Relaxed structures from a DFT study of interstitial O at the (103)[010] symmetric tilt grain boundary in C11b WSi2

They can include metastable forms and reference structures, such as a clean host or a free molecule. Learned potentials proposed many of the starting structures, and made any amorphous part.

A periodic cell (OSi140W70), relaxed in r2SCAN with the first 15 atoms held:
211
Lattice="8.029 -6.1993 0 8.029 6.1993 0 0 0 28.3494" pbc="T T T"
Si 8.029 -5.702 0
W 6.423 -3.681 0
W 9.635 -3.681 0
Si 4.817 -1.635 0
Si 8.029 -1.635 0
Si 11.241 -1.635 0
Si 3.212 0.497 0
Si 6.423 0.497 0
Si 9.635 0.497 0
Si 12.846 0.497 0
W 4.817 2.518 0
W 8.029 2.518 0
W 11.241 2.518 0
Si 6.423 4.564 0
Si 9.635 4.564 0
Si 8.025 -4.099 2.023
Si 3.208 -2.016 2.02
Si 6.42 -2.016 2.02
Si 9.631 -2.016 2.02
Si 12.843 -2.016 2.02
W 1.6 0.039 2.039
W 4.812 0.039 2.039
W 8.023 0.039 2.039
W 11.235 0.039 2.039
W 14.446 0.039 2.038
Si 3.208 2.1 2.024
Si 6.419 2.1 2.023
Si 9.631 2.1 2.024
Si 12.843 2.1 2.024
Si 8.025 4.183 2.02
W 4.811 -2.439 4.045
W 8.023 -2.439 4.044
W 11.235 -2.439 4.043
Si 3.206 -0.383 4.041
Si 6.418 -0.383 4.041
Si 9.629 -0.383 4.04
Si 12.841 -0.383 4.039
W 6.417 3.761 4.043
W 9.629 3.76 4.044
Si 8.023 5.817 4.04
Si 6.418 -4.498 4.053
Si 9.63 -4.498 4.053
Si 4.812 1.701 4.053
Si 8.023 1.701 4.053
Si 11.234 1.701 4.053
Si 4.811 3.333 6.05
W 8.023 -4.927 6.064
Si 6.416 -2.865 6.051
Si 9.628 -2.866 6.051
Si 1.598 -0.786 6.071
Si 4.81 -0.786 6.072
Si 8.022 -0.787 6.071
Si 11.234 -0.787 6.068
Si 14.445 -0.786 6.07
W 3.205 1.272 6.065
W 6.415 1.273 6.064
W 9.626 1.273 6.063
W 12.838 1.273 6.063
Si 8.02 3.334 6.051
Si 11.232 3.334 6.052
Si 4.809 -3.273 8.088
Si 8.021 -3.274 8.09
Si 11.239 -3.275 8.088
W 3.199 -1.215 8.084
W 6.414 -1.212 8.079
W 9.628 -1.216 8.078
W 12.836 -1.215 8.077
Si 1.598 0.844 8.072
Si 4.809 0.844 8.076
Si 8.019 0.845 8.074
Si 11.227 0.846 8.067
Si 14.443 0.847 8.069
Si 6.414 2.924 8.093
Si 9.615 2.928 8.085
W 8.021 4.987 8.082
Si 8.015 -5.764 10.104
W 6.414 -3.698 10.092
W 9.633 -3.706 10.1
Si 4.804 -1.64 10.087
Si 8.026 -1.638 10.083
Si 11.235 -1.646 10.091
Si 3.205 0.44 10.11
Si 6.415 0.442 10.108
Si 9.623 0.44 10.103
Si 12.833 0.428 10.089
W 4.81 2.493 10.107
W 8.019 2.502 10.103
W 11.218 2.503 10.089
Si 6.41 4.552 10.09
Si 9.62 4.557 10.099
Si 12.732 2.074 12.048
Si 8.092 -4.116 12.08
Si 12.843 -2.05 12.141
Si 3.188 -2.034 12.138
Si 6.424 -2.005 12.101
Si 9.644 -2.039 12.123
W 1.579 0.012 12.145
W 4.802 0.008 12.111
W 8.015 0.024 12.107
W 11.221 0.005 12.099
W 14.405 0.032 12.077
Si 3.218 2.067 12.137
Si 6.417 2.066 12.143
Si 9.614 2.066 12.137
Si 8.011 4.149 12.147
Si 6.389 -4.256 13.726
W 8.085 -2.393 14.139
Si 9.667 -4.511 14.183
W 4.81 -2.475 14.171
W 11.254 -2.489 14.175
Si 3.207 -0.452 14.181
Si 12.825 -0.487 14.174
Si 6.425 -0.443 14.174
Si 9.648 -0.431 14.16
Si 4.825 1.655 14.177
Si 8.028 1.656 14.179
Si 11.243 1.653 14.164
W 6.444 3.719 14.183
W 9.644 3.698 14.174
Si 8.079 5.759 14.188
O 7.127 -5.171 14.904
Si 8.111 -4.139 16.19
Si 3.215 -2.089 16.215
Si 6.456 -2.109 16.181
Si 9.656 -2.061 16.205
Si 12.851 -2.104 16.245
W 4.828 -0.026 16.222
W 8.037 -0.015 16.238
W 11.244 -0.018 16.2
Si 3.228 2.026 16.218
Si 6.432 2.031 16.215
Si 9.637 2.028 16.207
Si 8.037 4.111 16.211
W 1.629 -0.046 16.255
Si 12.821 2.037 16.252
W 14.39 -0.16 16.392
Si 8.031 -5.813 18.238
W 6.448 -3.759 18.21
W 9.65 -3.746 18.241
Si 4.832 -1.695 18.239
Si 8.035 -1.691 18.242
Si 6.433 0.39 18.235
Si 9.64 0.395 18.238
W 4.818 2.427 18.25
W 8.043 2.446 18.249
W 11.25 2.446 18.243
Si 11.246 -1.693 18.258
Si 3.226 0.393 18.25
Si 12.846 0.359 18.268
Si 6.426 4.479 18.299
Si 9.643 4.503 18.26
Si 4.824 -3.322 20.245
Si 8.037 -3.321 20.244
Si 11.248 -3.32 20.255
W 3.22 -1.261 20.264
W 6.429 -1.264 20.258
W 9.638 -1.257 20.264
W 12.835 -1.261 20.297
Si 1.609 0.798 20.274
Si 4.823 0.797 20.274
Si 8.034 0.799 20.271
Si 11.241 0.801 20.278
Si 14.457 0.798 20.272
Si 6.426 2.874 20.262
Si 9.636 2.88 20.259
W 8.042 4.939 20.279
W 8.032 -4.962 22.281
Si 6.428 -2.902 22.291
Si 9.637 -2.903 22.293
Si 1.613 -0.823 22.278
Si 4.823 -0.824 22.273
Si 8.033 -0.823 22.273
Si 11.24 -0.824 22.282
Si 14.456 -0.823 22.28
W 3.214 1.235 22.286
W 6.428 1.233 22.287
W 9.638 1.236 22.287
W 12.851 1.239 22.283
Si 4.819 3.296 22.301
Si 8.033 3.297 22.298
Si 11.247 3.296 22.293
Si 6.427 -4.524 24.293
Si 9.638 -4.524 24.293
W 4.821 -2.464 24.304
W 8.032 -2.465 24.304
W 11.242 -2.465 24.307
Si 3.216 -0.409 24.308
Si 6.427 -0.41 24.308
Si 9.637 -0.409 24.309
Si 12.85 -0.408 24.308
Si 4.821 1.674 24.294
Si 8.032 1.675 24.295
Si 11.244 1.675 24.294
W 6.427 3.734 24.308
W 9.639 3.735 24.305
Si 8.033 5.791 24.308
Si 8.031 -4.114 26.323
Si 3.215 -2.032 26.326
Si 6.426 -2.032 26.326
Si 9.637 -2.032 26.327
Si 12.849 -2.032 26.326
W 1.609 0.024 26.312
W 4.821 0.024 26.312
W 8.032 0.024 26.313
W 11.244 0.024 26.312
W 14.456 0.024 26.312
Si 3.213 2.085 26.324
Si 6.425 2.086 26.325
Si 9.637 2.085 26.324
Si 12.849 2.085 26.323
Si 8.032 4.168 26.327

A periodic cell (OSi140W70), relaxed in r2SCAN with the first 15 atoms held:
211
Lattice="8.029 -6.1993 0 8.029 6.1993 0 0 0 28.3494" pbc="T T T"
Si 8.029 -5.702 0
W 6.423 -3.681 0
W 9.635 -3.681 0
Si 4.817 -1.635 0
Si 8.029 -1.635 0
Si 11.241 -1.635 0
Si 3.212 0.497 0
Si 6.423 0.497 0
Si 9.635 0.497 0
Si 12.846 0.497 0
W 4.817 2.518 0
W 8.029 2.518 0
W 11.241 2.518 0
Si 6.423 4.564 0
Si 9.635 4.564 0
Si 8.03 -4.106 2.024
Si 3.212 -2.024 2.021
Si 6.424 -2.024 2.021
Si 9.636 -2.024 2.02
Si 12.848 -2.024 2.021
W 1.607 0.032 2.037
W 4.818 0.032 2.037
W 8.03 0.032 2.036
W 11.242 0.031 2.037
W 14.453 0.031 2.037
Si 3.212 2.093 2.024
Si 6.424 2.093 2.024
Si 9.636 2.093 2.024
Si 12.847 2.093 2.024
Si 8.03 4.175 2.021
W 4.818 -2.452 4.042
W 8.03 -2.451 4.041
W 11.241 -2.452 4.043
Si 3.212 -0.396 4.04
Si 6.423 -0.396 4.039
Si 9.635 -0.396 4.039
Si 12.848 -0.396 4.039
W 6.424 3.748 4.043
W 9.635 3.747 4.043
Si 8.03 5.804 4.04
Si 6.425 -4.511 4.053
Si 9.636 -4.511 4.053
Si 4.818 1.688 4.053
Si 8.03 1.688 4.053
Si 11.242 1.688 4.053
Si 6.424 -2.883 6.049
W 8.032 -4.944 6.062
Si 9.636 -2.883 6.051
Si 1.606 -0.804 6.071
Si 4.815 -0.804 6.068
Si 8.029 -0.805 6.07
Si 11.243 -0.804 6.069
Si 14.455 -0.804 6.069
W 3.211 1.255 6.063
W 6.422 1.255 6.061
W 9.635 1.254 6.063
W 12.848 1.254 6.062
Si 4.818 3.315 6.052
Si 8.029 3.315 6.053
Si 11.24 3.315 6.052
Si 4.819 -3.296 8.088
Si 8.03 -3.296 8.091
Si 11.242 -3.298 8.095
W 3.209 -1.237 8.079
W 6.416 -1.238 8.07
W 9.639 -1.238 8.074
W 12.851 -1.237 8.076
Si 1.607 0.826 8.076
Si 4.816 0.82 8.072
Si 8.026 0.822 8.07
Si 11.24 0.82 8.07
Si 14.459 0.826 8.068
Si 6.423 2.902 8.09
Si 9.634 2.901 8.092
W 8.031 4.965 8.078
Si 8.032 -5.782 10.107
W 6.427 -3.721 10.099
W 9.634 -3.718 10.115
Si 4.812 -1.671 10.091
Si 8.023 -1.655 10.082
Si 11.244 -1.674 10.088
Si 3.202 0.413 10.106
Si 6.415 0.402 10.098
Si 9.633 0.398 10.099
Si 12.88 0.425 10.081
W 4.817 2.463 10.106
W 8.022 2.469 10.096
W 11.242 2.468 10.103
Si 6.427 4.523 10.091
Si 9.632 4.528 10.092
Si 8.031 -4.164 12.141
Si 3.205 -2.072 12.127
Si 6.417 -2.076 12.14
Si 12.86 -2.086 12.118
W 1.605 -0.021 12.112
W 4.804 -0.021 12.109
W 8.016 -0.012 12.05
W 11.29 -0.005 12.061
W 14.457 -0.013 12.108
Si 3.208 2.032 12.134
Si 9.633 2.047 12.094
Si 12.861 2.046 12.125
Si 8.023 4.137 12.125
Si 9.615 -2.062 12.164
Si 6.43 2.02 12.151
Si 6.445 -4.56 14.175
Si 9.621 -4.568 14.175
W 7.987 -2.574 14.175
W 4.805 -2.503 14.175
W 11.266 -2.547 14.175
Si 3.206 -0.465 14.175
Si 6.313 -0.504 14.175
Si 12.918 -0.47 14.175
Si 10.245 -0.404 14.175
O 8.75 0.254 14.175
Si 4.83 1.62 14.175
Si 11.289 1.733 14.175
Si 8.012 1.797 14.175
W 6.405 3.732 14.175
W 9.626 3.704 14.175
Si 8.03 5.739 14.175
Si 8.031 -4.164 16.209
Si 3.204 -2.072 16.223
Si 6.417 -2.076 16.21
Si 9.615 -2.062 16.186
Si 12.86 -2.086 16.232
W 1.604 -0.021 16.238
W 4.804 -0.021 16.241
W 14.457 -0.013 16.241
Si 3.208 2.032 16.216
Si 6.43 2.02 16.199
Si 12.861 2.046 16.225
Si 8.023 4.137 16.225
W 8.016 -0.012 16.299
W 11.29 -0.005 16.288
Si 9.633 2.047 16.256
Si 8.031 -5.783 18.243
W 9.633 -3.718 18.234
Si 3.202 0.413 18.244
W 4.816 2.463 18.244
W 11.242 2.468 18.247
W 6.427 -3.721 18.25
Si 4.812 -1.672 18.258
Si 8.022 -1.656 18.268
Si 11.243 -1.675 18.262
Si 6.414 0.402 18.251
Si 9.632 0.398 18.251
Si 12.879 0.425 18.269
W 8.021 2.469 18.254
Si 6.426 4.523 18.259
Si 9.632 4.528 18.258
Si 4.818 -3.296 20.261
Si 8.029 -3.296 20.259
Si 11.242 -3.299 20.255
W 3.208 -1.237 20.271
W 6.415 -1.237 20.28
W 9.638 -1.238 20.275
W 12.85 -1.237 20.274
Si 1.606 0.826 20.274
Si 4.816 0.82 20.278
Si 8.025 0.821 20.28
Si 11.239 0.82 20.279
Si 14.458 0.826 20.282
Si 6.422 2.902 20.26
Si 9.633 2.901 20.257
W 8.03 4.965 20.272
W 8.031 -4.944 22.288
Si 6.423 -2.883 22.3
Si 9.635 -2.883 22.299
Si 1.604 -0.804 22.279
Si 4.814 -0.804 22.282
Si 8.028 -0.804 22.28
Si 11.242 -0.804 22.281
Si 14.453 -0.804 22.28
W 3.209 1.255 22.287
W 6.42 1.256 22.288
W 9.634 1.254 22.286
W 12.846 1.254 22.288
Si 4.816 3.315 22.298
Si 8.028 3.316 22.297
Si 11.239 3.315 22.297
Si 6.423 -4.511 24.297
Si 9.635 -4.511 24.297
W 4.816 -2.452 24.308
W 8.028 -2.451 24.308
W 11.24 -2.451 24.307
Si 3.21 -0.396 24.31
Si 6.422 -0.395 24.31
Si 9.634 -0.395 24.31
Si 12.846 -0.396 24.31
Si 4.816 1.689 24.297
Si 8.028 1.688 24.296
Si 11.24 1.688 24.297
W 6.423 3.748 24.307
W 9.634 3.747 24.307
Si 8.029 5.804 24.31
Si 8.028 -4.106 26.326
Si 3.211 -2.024 26.329
Si 6.422 -2.024 26.329
Si 9.635 -2.024 26.329
Si 12.846 -2.024 26.329
W 1.604 0.032 26.313
W 4.815 0.032 26.313
W 8.027 0.032 26.313
W 11.239 0.031 26.313
W 14.45 0.032 26.313
Si 3.211 2.093 26.325
Si 6.423 2.093 26.325
Si 9.634 2.093 26.325
Si 12.846 2.093 26.325
Si 8.028 4.175 26.329

A periodic cell (OSi140W70), relaxed in r2SCAN with the first 15 atoms held:
211
Lattice="8.029 -6.1993 0 8.029 6.1993 0 0 0 28.3494" pbc="T T T"
Si 8.029 -5.702 0
W 6.423 -3.681 0
W 9.635 -3.681 0
Si 4.817 -1.635 0
Si 8.029 -1.635 0
Si 11.241 -1.635 0
Si 3.212 0.497 0
Si 6.423 0.497 0
Si 9.635 0.497 0
Si 12.846 0.497 0
W 4.817 2.518 0
W 8.029 2.518 0
W 11.241 2.518 0
Si 6.423 4.564 0
Si 9.635 4.564 0
Si 8.02 -4.099 2.023
Si 3.202 -2.017 2.02
Si 6.414 -2.017 2.019
Si 9.626 -2.016 2.02
Si 12.837 -2.016 2.02
W 1.589 0.039 2.039
W 4.8 0.039 2.038
W 8.012 0.039 2.038
W 11.224 0.039 2.039
W 14.435 0.039 2.038
Si 3.203 2.1 2.024
Si 6.415 2.1 2.024
Si 9.626 2.1 2.023
Si 12.838 2.1 2.023
Si 8.02 4.183 2.02
W 4.808 -2.44 4.043
W 8.019 -2.439 4.043
W 11.23 -2.439 4.044
Si 3.201 -0.384 4.04
Si 6.413 -0.383 4.039
Si 9.625 -0.383 4.04
Si 12.836 -0.384 4.04
W 6.413 3.76 4.044
W 9.625 3.76 4.044
Si 8.019 5.816 4.04
Si 6.413 -4.499 4.053
Si 9.623 -4.499 4.053
Si 4.806 1.701 4.053
Si 8.019 1.701 4.053
Si 11.231 1.701 4.053
Si 6.413 -2.867 6.05
W 8.018 -4.927 6.064
Si 9.622 -2.866 6.05
Si 1.595 -0.787 6.071
Si 4.807 -0.787 6.068
Si 8.018 -0.786 6.07
Si 11.229 -0.786 6.07
Si 14.441 -0.787 6.072
W 3.199 1.272 6.062
W 6.411 1.272 6.063
W 9.625 1.272 6.063
W 12.836 1.271 6.064
Si 4.806 3.333 6.051
Si 8.018 3.334 6.051
Si 11.23 3.333 6.051
Si 4.813 -3.275 8.088
Si 8.018 -3.276 8.093
Si 11.219 -3.272 8.085
W 3.202 -1.216 8.078
W 6.411 -1.215 8.076
W 9.624 -1.213 8.082
W 12.831 -1.215 8.084
Si 1.593 0.845 8.073
Si 4.801 0.845 8.067
Si 8.017 0.846 8.069
Si 11.23 0.844 8.072
Si 14.441 0.844 8.075
Si 6.412 2.926 8.088
Si 9.624 2.925 8.089
W 8.018 4.987 8.079
Si 8.019 -5.758 10.107
W 6.414 -3.707 10.107
W 9.623 -3.698 10.103
Si 4.81 -1.647 10.091
Si 8.014 -1.648 10.089
Si 11.224 -1.643 10.098
Si 3.198 0.439 10.103
Si 6.409 0.428 10.089
Si 9.619 0.435 10.103
Si 12.838 0.44 10.11
W 4.793 2.503 10.089
W 8.018 2.501 10.092
W 11.238 2.493 10.099
Si 6.407 4.559 10.087
Si 9.63 4.561 10.083
Si 6.307 2.073 12.048
Si 8.022 -4.134 12.143
Si 6.419 -2.051 12.141
Si 9.616 -2.051 12.147
Si 3.22 -2.039 12.123
Si 12.822 -2.035 12.137
W 1.588 0.023 12.107
W 4.794 0.005 12.099
W 7.98 0.032 12.077
W 11.212 0.011 12.142
W 14.433 0.008 12.11
Si 3.19 2.065 12.137
Si 9.698 2.083 12.08
Si 12.852 2.067 12.136
Si 8.028 4.194 12.101
Si 7.995 1.943 13.725
W 9.693 3.806 14.138
Si 6.433 -4.545 14.177
Si 9.636 -4.544 14.178
W 4.834 -2.49 14.175
W 8.052 -2.48 14.183
W 11.253 -2.502 14.173
Si 6.404 -0.487 14.173
Si 12.845 -0.452 14.181
Si 3.228 -0.432 14.161
Si 9.687 -0.442 14.189
Si 4.822 1.653 14.164
Si 11.275 1.687 14.182
W 6.418 3.724 14.17
Si 8.034 5.756 14.174
O 8.736 1.029 14.903
Si 8.044 -4.169 16.214
Si 3.239 -2.062 16.205
Si 6.434 -2.105 16.245
Si 9.648 -2.089 16.211
Si 12.855 -2.089 16.215
W 1.622 -0.015 16.238
W 4.83 -0.018 16.201
W 14.472 -0.026 16.221
Si 3.22 2.028 16.207
Si 12.869 2.025 16.217
Si 9.721 2.058 16.189
Si 8.067 4.091 16.181
W 11.271 -0.046 16.253
Si 6.403 2.037 16.253
W 7.974 -0.161 16.393
Si 8.045 -5.81 18.235
W 6.43 -3.773 18.25
W 9.656 -3.754 18.249
Si 3.223 0.394 18.238
Si 9.642 0.386 18.238
W 4.833 2.446 18.243
W 8.061 2.44 18.21
W 11.262 2.452 18.241
Si 6.444 4.504 18.239
Si 9.648 4.508 18.242
Si 4.829 -1.694 18.258
Si 8.038 -1.721 18.299
Si 11.255 -1.696 18.26
Si 6.429 0.358 18.268
Si 12.867 0.393 18.25
Si 6.437 2.877 20.245
Si 9.649 2.878 20.244
Si 4.831 -3.321 20.255
Si 8.039 -3.326 20.262
Si 11.249 -3.32 20.259
W 3.222 -1.257 20.264
W 6.418 -1.261 20.297
W 9.655 -1.261 20.279
W 12.861 -1.261 20.264
Si 1.618 0.799 20.271
Si 4.825 0.801 20.278
Si 8.041 0.798 20.273
Si 11.251 0.798 20.274
Si 14.465 0.796 20.274
W 8.042 4.935 20.258
W 8.041 -4.967 22.287
Si 6.431 -2.904 22.301
Si 9.646 -2.902 22.298
Si 1.617 -0.823 22.273
Si 4.824 -0.824 22.282
Si 8.04 -0.824 22.28
Si 11.255 -0.823 22.278
Si 14.465 -0.824 22.273
W 3.222 1.236 22.287
W 6.435 1.238 22.283
W 9.645 1.237 22.281
W 12.856 1.234 22.286
Si 4.831 3.296 22.293
Si 8.041 3.297 22.291
Si 11.25 3.296 22.293
Si 6.434 -4.525 24.294
Si 9.645 -4.525 24.295
W 4.825 -2.465 24.307
W 8.04 -2.466 24.308
W 11.252 -2.465 24.305
Si 3.22 -0.409 24.309
Si 6.434 -0.409 24.309
Si 9.645 -0.408 24.308
Si 12.857 -0.409 24.308
Si 4.828 1.675 24.294
Si 8.04 1.675 24.293
Si 11.252 1.675 24.293
W 6.434 3.735 24.304
W 9.644 3.734 24.304
Si 8.039 5.79 24.308
Si 8.038 -4.114 26.325
Si 3.22 -2.032 26.327
Si 6.432 -2.032 26.327
Si 9.645 -2.032 26.327
Si 12.857 -2.032 26.326
W 1.621 0.024 26.313
W 4.833 0.024 26.312
W 8.045 0.024 26.312
W 11.257 0.024 26.312
W 14.468 0.024 26.312
Si 3.221 2.085 26.324
Si 6.432 2.085 26.323
Si 9.643 2.085 26.323
Si 12.855 2.085 26.324
Si 8.039 4.168 26.326

A slab (OSi140W70), relaxed in r2SCAN with the first 15 atoms held:
211
Lattice="8.029 -6.1993 0 8.029 6.1993 0 0 0 39.41" pbc="T T F"
Si 8.028 -5.709 20.717
W 6.422 -3.69 20.716
W 9.634 -3.69 20.716
Si 4.816 -1.646 20.717
Si 8.028 -1.646 20.717
Si 11.24 -1.646 20.717
Si 3.211 0.49 20.717
Si 6.422 0.49 20.717
Si 9.634 0.49 20.717
Si 12.845 0.49 20.717
W 4.816 2.509 20.716
W 8.028 2.509 20.716
W 11.24 2.509 20.716
Si 6.422 4.553 20.717
Si 9.634 4.553 20.717
O 9.639 -1.426 5.629
Si 3.252 -0.495 6.485
Si 6.395 -0.534 6.463
Si 12.881 -0.534 6.461
Si 7.955 1.739 6.537
Si 11.317 1.738 6.536
Si 7.995 5.701 6.485
Si 9.628 -4.583 6.584
Si 6.476 -4.494 6.562
Si 9.637 -0.037 6.573
Si 4.758 1.703 6.558
W 4.859 -2.543 6.661
W 8.094 -2.51 6.676
W 11.18 -2.512 6.675
W 6.383 3.655 6.661
W 9.639 3.696 6.665
Si 3.222 -2.104 8.545
W 4.822 -0.021 8.549
W 8.033 -0.021 8.535
W 11.24 -0.021 8.535
W 14.45 -0.02 8.547
Si 8.02 4.095 8.544
Si 8.035 -4.16 8.572
Si 6.435 -2.104 8.563
Si 9.637 -2.089 8.608
Si 12.837 -2.104 8.562
W 1.607 -0.01 8.558
Si 3.207 2.038 8.57
Si 6.407 2.034 8.555
Si 12.864 2.036 8.556
Si 9.637 2.073 8.56
Si 8.03 -5.795 10.572
W 6.428 -3.732 10.619
W 9.636 -3.727 10.618
Si 4.818 -1.672 10.592
Si 8.024 -1.664 10.607
Si 11.248 -1.664 10.607
Si 3.212 0.404 10.572
Si 6.413 0.415 10.577
Si 9.636 0.41 10.568
Si 12.858 0.414 10.577
W 4.814 2.467 10.618
W 8.026 2.461 10.606
W 11.245 2.461 10.607
Si 6.424 4.527 10.592
Si 9.636 4.526 10.593
Si 4.818 -3.307 12.607
Si 8.03 -3.307 12.611
Si 11.242 -3.308 12.611
W 3.213 -1.248 12.616
W 6.423 -1.245 12.618
W 9.636 -1.244 12.617
W 12.848 -1.246 12.618
Si 1.607 0.811 12.62
Si 4.816 0.813 12.622
Si 8.03 0.815 12.618
Si 11.242 0.814 12.618
Si 14.455 0.813 12.622
Si 6.425 2.892 12.607
Si 9.636 2.889 12.6
W 8.029 4.951 12.615
W 8.031 -4.954 14.643
Si 1.607 -0.814 14.627
Si 4.818 -0.813 14.629
Si 8.029 -0.812 14.628
Si 11.243 -0.812 14.628
Si 14.454 -0.813 14.628
W 3.212 1.246 14.643
W 6.424 1.245 14.643
W 9.636 1.245 14.64
W 12.848 1.245 14.643
Si 8.03 3.306 14.648
Si 11.241 3.306 14.648
Si 6.424 -2.893 14.65
Si 9.636 -2.893 14.651
Si 4.819 3.307 14.65
Si 6.424 -4.522 16.652
Si 9.636 -4.522 16.652
W 4.818 -2.461 16.665
W 8.03 -2.461 16.665
W 11.242 -2.461 16.665
Si 3.213 -0.406 16.667
Si 6.424 -0.406 16.667
Si 9.636 -0.406 16.667
Si 12.848 -0.406 16.667
Si 4.819 1.678 16.652
Si 8.03 1.678 16.651
Si 11.242 1.678 16.651
W 6.425 3.738 16.665
W 9.636 3.738 16.664
Si 8.03 5.793 16.667
Si 8.03 -4.115 18.688
Si 3.213 -2.034 18.69
Si 6.425 -2.034 18.69
Si 9.636 -2.033 18.69
Si 12.848 -2.034 18.69
W 1.609 0.023 18.676
W 4.82 0.023 18.677
W 8.032 0.023 18.676
W 11.243 0.023 18.676
W 14.455 0.023 18.677
Si 3.213 2.085 18.688
Si 6.424 2.085 18.688
Si 9.636 2.085 18.688
Si 12.848 2.085 18.688
Si 8.031 4.166 18.69
Si 8.025 -4.116 22.748
Si 3.208 -2.036 22.746
Si 6.419 -2.036 22.746
Si 9.631 -2.036 22.746
Si 12.843 -2.036 22.746
Si 3.208 2.083 22.748
Si 6.42 2.083 22.748
Si 9.631 2.083 22.747
Si 12.843 2.083 22.748
Si 8.025 4.164 22.746
W 1.6 0.022 22.754
W 4.811 0.022 22.755
W 8.023 0.022 22.754
W 11.235 0.022 22.754
W 14.446 0.022 22.755
Si 6.42 -4.52 24.784
Si 9.631 -4.52 24.784
W 4.814 -2.461 24.765
W 8.025 -2.461 24.765
W 11.237 -2.461 24.765
Si 3.208 -0.405 24.767
Si 6.42 -0.405 24.767
Si 9.631 -0.405 24.767
Si 12.843 -0.405 24.767
Si 4.814 1.679 24.785
Si 8.025 1.679 24.784
Si 11.237 1.679 24.784
W 6.42 3.738 24.765
W 9.631 3.738 24.765
Si 8.025 5.794 24.767
W 8.025 -4.952 26.793
Si 6.42 -2.892 26.79
Si 9.631 -2.892 26.79
Si 1.602 -0.815 26.806
Si 4.814 -0.815 26.806
Si 8.025 -0.815 26.806
Si 11.237 -0.815 26.806
Si 14.449 -0.815 26.806
W 3.208 1.247 26.793
W 6.42 1.247 26.793
W 9.631 1.247 26.793
W 12.843 1.247 26.793
Si 4.814 3.307 26.79
Si 8.025 3.307 26.79
Si 11.237 3.307 26.79
Si 4.814 -3.297 28.842
Si 8.026 -3.297 28.842
Si 11.237 -3.297 28.842
W 3.208 -1.238 28.794
W 6.42 -1.238 28.794
W 9.631 -1.238 28.794
W 12.843 -1.238 28.794
Si 1.602 0.826 28.817
Si 4.814 0.826 28.817
Si 8.026 0.826 28.817
Si 11.237 0.826 28.817
Si 14.449 0.826 28.817
Si 6.42 2.902 28.842
Si 9.632 2.902 28.842
W 8.025 4.962 28.794
Si 4.814 -1.66 30.849
Si 8.026 -1.66 30.849
Si 11.237 -1.66 30.849
Si 6.42 4.539 30.849
Si 9.632 4.539 30.849
Si 8.026 -5.805 30.852
W 6.419 -3.718 30.863
W 9.631 -3.717 30.863
Si 3.209 0.395 30.852
Si 6.42 0.395 30.852
Si 9.632 0.395 30.852
Si 12.844 0.395 30.852
W 4.814 2.482 30.863
W 8.025 2.482 30.863
W 11.237 2.482 30.863
W 1.605 -0.04 32.745
W 4.816 -0.04 32.745
W 8.028 -0.04 32.745
W 11.239 -0.04 32.745
W 14.451 -0.04 32.745
Si 3.204 -2.003 32.828
Si 6.415 -2.003 32.828
Si 9.627 -2.002 32.827
Si 12.838 -2.003 32.828
Si 8.021 4.197 32.828
Si 8.029 -4.216 32.918
Si 3.212 1.984 32.918
Si 6.423 1.984 32.918
Si 9.635 1.984 32.918
Si 12.846 1.984 32.918
